Relaxed structures: BaH2At

In BaH2At, one At atom in 8 (22-fold site) was replaced by Se, Br or Te. All runs used one cell of 32 atoms, in which the atoms and the lattice relaxed.

BaH2At (Cm), relaxed in PBEsol:
{"group": "Cm", "cell": {"a": 6.537, "b": 6.569, "c": 10.35, "beta": 108.02}, "sites": [["At", "2a", 0.0817, 0.5, 0.162], ["At", "2a", 0.3063, 0.5, 0.6001], ["Ba", "2a", 0.0087, 0, 0.0132], ["Ba", "2a", 0.3819, 0, 0.7544], ["H", "2a", 0.1025, 0, 0.3227], ["H", "2a", 0.2195, 0, 0.322], ["H", "4b", 0.1949, 0.25, 0.883]]}

BaH2At (Cm), relaxed in r2SCAN:
{"group": "Cm", "cell": {"a": 6.613, "b": 6.629, "c": 10.821, "beta": 107.61}, "sites": [["At", "2a", 0.0803, 0.5, 0.1574], ["At", "2a", 0.301, 0.5, 0.5933], ["Ba", "2a", 0.0063, 0, 0.0078], ["Ba", "2a", 0.3775, 0, 0.7477], ["H", "2a", 0.1148, 0, 0.3403], ["H", "2a", 0.2275, 0, 0.3399], ["H", "4b", 0.1915, 0.25, 0.8771]]}

Se substituting for At (22-fold site) in BaH2At (Cm), 1 in 8, relaxed in PBEsol:
32
Lattice="6.5319 6.5517 0.1064 -6.5319 6.5517 -0.1064 3.5575 0 9.3939" pbc="T T T"
Ba -3.221 3.266 0.01
Ba -6.493 6.552 -0.044
Ba -3.221 9.837 0.01
Ba 0.054 6.552 0.227
H 1.68 1.665 1.297
H 4.898 4.897 1.347
H 4.898 8.206 1.347
H 1.68 11.439 1.297
H -1.64 4.874 1.357
H 1.695 4.882 1.413
H -1.64 8.23 1.357
H 1.695 8.222 1.413
Ba -3.379 6.552 2.589
Ba -0.001 3.156 2.652
Ba 3.386 6.552 2.716
Ba -0.001 9.947 2.652
Se 6.522 6.552 3.573
At -0.022 6.552 3.997
At 3.239 3.271 4.114
At 3.239 9.832 4.114
H 4.156 6.552 5.534
H 0.435 3.178 5.646
H -2.865 6.552 5.604
H 0.435 9.926 5.646
H -0.329 3.17 5.73
H -3.629 6.552 5.694
H 3.402 6.552 5.694
H -0.329 9.933 5.73
At 3.628 3.301 8.03
At 0.398 6.552 7.98
At 6.868 6.552 7.976
At 3.628 9.803 8.03

Se substituting for At (22-fold site) in BaH2At (Cm), 1 in 8, relaxed in r2SCAN:
32
Lattice="6.612 6.6269 0.0259 -6.612 6.6269 -0.0259 3.4772 0 9.894" pbc="T T T"
Ba 3.318 3.323 0.096
Ba 6.616 6.627 0.102
Ba 3.318 9.931 0.096
Ba 0.022 6.627 0.246
H 1.676 1.681 1.359
H -1.673 4.932 1.442
H 4.939 4.959 1.369
H -1.673 8.322 1.442
H 4.939 8.294 1.369
H 1.676 11.573 1.359
H 1.7 4.944 1.455
H 1.7 8.309 1.455
Ba -0.002 3.206 2.789
Ba -3.408 6.627 2.761
Ba 3.413 6.627 2.823
Ba -0.002 10.047 2.789
Se 6.613 6.627 3.645
At -0.005 6.627 4.212
At 3.296 3.304 4.296
At 3.296 9.95 4.296
H 4.026 6.627 5.879
H -0.351 3.187 6.034
H 0.396 3.19 5.994
H -2.979 6.627 6.009
H 3.287 6.627 5.99
H -0.351 10.067 6.034
H 0.396 10.064 5.994
H -3.725 6.627 6.067
At 0.216 6.627 8.449
At 6.786 6.627 8.371
At 3.498 3.334 8.455
At 3.498 9.92 8.455

Br substituting for At (22-fold site) in BaH2At (Cm), 1 in 8, relaxed in PBEsol:
32
Lattice="6.4972 6.529 -0.0218 -6.4972 6.529 0.0218 3.3486 0 9.8646" pbc="T T T"
H 1.636 1.655 1.143
H 4.836 4.877 1.132
H 4.836 8.181 1.132
H 1.636 11.403 1.143
H -1.646 4.885 1.203
H 1.628 4.889 1.192
H -1.646 8.173 1.203
H 1.628 8.169 1.192
Ba -0.006 3.225 2.46
Ba -3.296 6.529 2.472
Ba 3.283 6.529 2.458
Ba -0.006 9.833 2.46
Br 6.494 6.529 3.408
At 3.248 3.264 4.005
At -0.002 6.529 3.955
At 3.248 9.794 4.005
H -0.315 3.275 6.687
H 0.452 3.275 6.676
H -3.553 6.529 6.732
H -2.786 6.529 6.714
H 2.927 6.529 6.712
H 3.694 6.529 6.711
H -0.315 9.783 6.687
H 0.452 9.783 6.676
At 6.572 6.529 8.225
At 3.328 3.27 8.268
At 0.085 6.529 8.275
At 3.328 9.788 8.268
Ba 0.085 3.263 9.737
Ba 0.085 9.795 9.737
Ba -3.165 6.529 9.783
Ba 3.335 6.529 9.785

Te substituting for At (22-fold site) in BaH2At (Cm), 1 in 8, relaxed in PBEsol:
32
Lattice="6.5706 6.5978 0.0394 -6.5706 6.5978 -0.0394 3.4763 0 9.244" pbc="T T T"
Ba 3.311 3.311 0.063
Ba 0.036 6.598 0.128
Ba 3.311 9.885 0.063
H 1.642 1.642 1.266
H -1.638 4.918 1.287
H 1.701 4.952 1.301
H 4.937 5 1.283
H 1.701 8.243 1.301
H 4.937 8.196 1.283
H -1.638 8.277 1.287
H 1.642 11.553 1.266
Ba -3.331 6.598 2.522
Ba 0.007 3.244 2.562
Ba 3.34 6.598 2.647
Ba 0.007 9.952 2.562
At 3.278 3.29 3.948
At -0.014 6.598 3.915
Te 6.565 6.598 3.853
At 3.278 9.905 3.948
H -3.691 6.598 5.519
H -2.921 6.598 5.506
H 3.059 6.598 5.644
H 3.826 6.598 5.562
H -0.294 3.328 5.834
H 0.471 3.328 5.762
H -0.294 9.868 5.834
H 0.471 9.868 5.762
At 6.8 6.598 7.668
At 3.514 3.311 7.873
At 0.25 6.598 7.864
At 3.514 9.884 7.873
Ba -3.074 6.598 9.185

Te substituting for At (22-fold site) in BaH2At (Cm), 1 in 8, relaxed in r2SCAN:
32
Lattice="6.6621 6.6806 -0.017 -6.6621 6.6806 0.017 3.4427 0 9.6933" pbc="T T T"
Ba 3.33 3.35 0.041
Ba 3.33 10.011 0.041
Ba 0.009 6.681 0.125
H 1.649 1.662 1.315
H 1.708 5.018 1.333
H 4.988 5.06 1.296
H 1.708 8.343 1.333
H 4.988 8.302 1.296
H 1.649 11.699 1.315
H -1.676 4.985 1.354
H -1.676 8.376 1.354
Ba 0.003 3.293 2.67
Ba -3.375 6.681 2.67
Ba 3.376 6.681 2.729
Ba 0.003 10.068 2.67
Te 6.661 6.681 3.937
At 3.333 3.332 4.109
At -0.003 6.681 4.101
At 3.333 10.03 4.109
H -3.7 6.681 5.91
H -2.951 6.681 5.919
H 3.03 6.681 5.923
H 3.777 6.681 5.874
H -0.326 3.371 6.124
H 0.421 3.369 6.091
H -0.326 9.991 6.124
H 0.421 9.992 6.091
At 6.782 6.681 8.017
At 3.441 3.352 8.248
At 3.441 10.01 8.248
At 0.123 6.681 8.264
Ba 10.097 6.681 9.664
